Relaxed structures from a DFT study of the etch step *HfF5 + *O + HF(g) + H2O(g) → *HfF5-F + *O-H + H2O(g) (HF splitting its H-F bond over HfF5 and O, with H2O as the proton's relay) on fluorinated monoclinic HfO2(-111), with 18.3 F per nm²

They can include metastable forms and reference structures, such as a clean host or a free molecule. Learned potentials proposed many of the starting structures, and made any amorphous part.

A slab (F49HHf36O48), relaxed in r2SCAN+rVV10 with the first 48 atoms held:
134
Lattice="11.8704 0 0 -4.9449 11.0328 0 0 0 27.5" pbc="T T F"
F 9.338 1.95 6.002
F 3.736 5.632 6
F -1.868 9.308 6
F 6.496 1.331 6.55
F 0.893 5.012 6.549
F 7.156 8.689 6.55
F 2.478 2.904 6.79
F 8.741 6.584 6.793
F 3.136 10.257 6.793
F -0.059 2.375 6.91
F 6.208 6.051 6.912
F 0.603 9.726 6.913
F 7.902 3.656 7.112
F 2.297 7.333 7.113
F -3.308 11.009 7.113
F 10.588 0.273 7.436
F 4.982 3.952 7.436
F -0.624 7.63 7.437
O 4.238 0.622 7.831
Hf 9.644 2.478 7.787
O -1.368 4.301 7.831
Hf 4.039 6.155 7.787
O 4.898 7.978 7.832
Hf -1.566 9.832 7.786
Hf 6.326 0.195 8.047
Hf 0.721 3.875 8.045
Hf 6.986 7.552 8.046
Hf 3.796 2.488 8.232
Hf -1.809 6.166 8.234
Hf 4.457 9.844 8.233
F 8.348 0.873 8.5
F 2.743 4.551 8.499
F -2.862 8.229 8.502
Hf 0.484 0.349 8.714
Hf 6.749 4.027 8.713
Hf 1.143 7.705 8.713
F 1.806 2.053 8.871
O 5.873 2.157 8.941
F 8.072 5.729 8.873
O 0.267 5.835 8.941
F 2.467 9.407 8.875
O 6.533 9.512 8.942
O -0.677 2.062 9.205
O 5.588 5.74 9.205
O -0.017 9.419 9.206
O 8.494 3.226 9.455
O 2.889 6.904 9.455
O -2.716 10.583 9.456
O 3.801 2.938 10.182
O -1.805 6.562 10.166
O 4.473 10.275 10.168
O 6.581 0.24 10.48
O 0.987 3.831 10.476
O 7.287 7.535 10.481
O 0.215 0.236 10.82
O 6.482 3.934 10.82
O 0.87 7.628 10.801
Hf 5.467 1.996 11.113
Hf -0.064 5.641 11.062
Hf 6.15 9.314 11.096
O 4.885 7.762 11.204
O 4.183 0.429 11.256
Hf -0.292 2.297 11.303
O -1.37 4.089 11.338
Hf 5.991 5.982 11.318
Hf 0.359 9.679 11.279
O 9.626 1.684 11.517
Hf 8.541 3.471 11.516
Hf 2.934 7.158 11.521
O -1.601 9.027 11.516
Hf -2.683 10.803 11.49
O 4.068 5.364 11.567
Hf 8.345 0.139 11.699
Hf 2.736 3.827 11.749
Hf -2.861 7.438 11.71
O 2.39 9.263 11.942
O 1.735 1.826 12.031
O 8.073 5.476 12.06
O 1.683 5.595 12.188
O 7.222 1.936 12.344
O -3.982 9.199 12.369
O -1.111 6.597 12.575
O 5.102 10.22 12.633
O 4.333 2.827 12.695
O 0.382 9.953 13.334
O -0.328 2.41 13.417
O 6.133 6.372 13.352
O 3.461 7.68 13.535
O -2.334 10.951 13.588
O 8.943 3.58 13.673
O 8.016 0.046 13.857
F 6.315 3.815 13.858
O -3.132 7.221 13.907
F 0.94 7.429 13.932
O 2.206 3.559 13.958
Hf 2.15 9.174 14.04
Hf 1.472 1.619 14.102
F -0.021 4.974 14.096
F -4.802 10.957 14.111
Hf 7.775 5.378 14.193
F 5.514 1.246 14.335
Hf -1.035 6.973 14.493
F 6.13 8.718 14.493
O 3.935 5.262 14.551
Hf -3.561 9.201 14.616
Hf 5.026 10.61 14.622
Hf 7.449 2.072 14.67
Hf 4.324 3.352 14.651
Hf 4.833 7.016 14.941
O -1.515 8.813 14.972
Hf -1.187 3.384 15.075
Hf -0.723 10.673 15.058
O 9.554 1.557 15.24
Hf 1.862 5.246 15.236
F 3.256 1.683 15.292
F -2.125 5.413 15.356
F 3.768 9.251 15.456
F 0.304 1.916 15.722
F 6.537 5.863 15.692
F 1.032 9.558 15.685
F 7.907 3.766 15.76
F 2.72 6.912 15.918
F -2.93 10.699 15.875
F 5.653 2.937 16.03
F 0.235 6.547 16.025
F 7.358 0.987 16.239
H 9.553 1.516 16.224
F 0.487 4.179 16.238
F 7.946 8.244 16.21
F 5.902 10.562 16.329
F 2.965 4.01 16.373
F 5.047 7.481 16.766
F 4.477 0.106 16.866
F 10.165 3.196 16.911
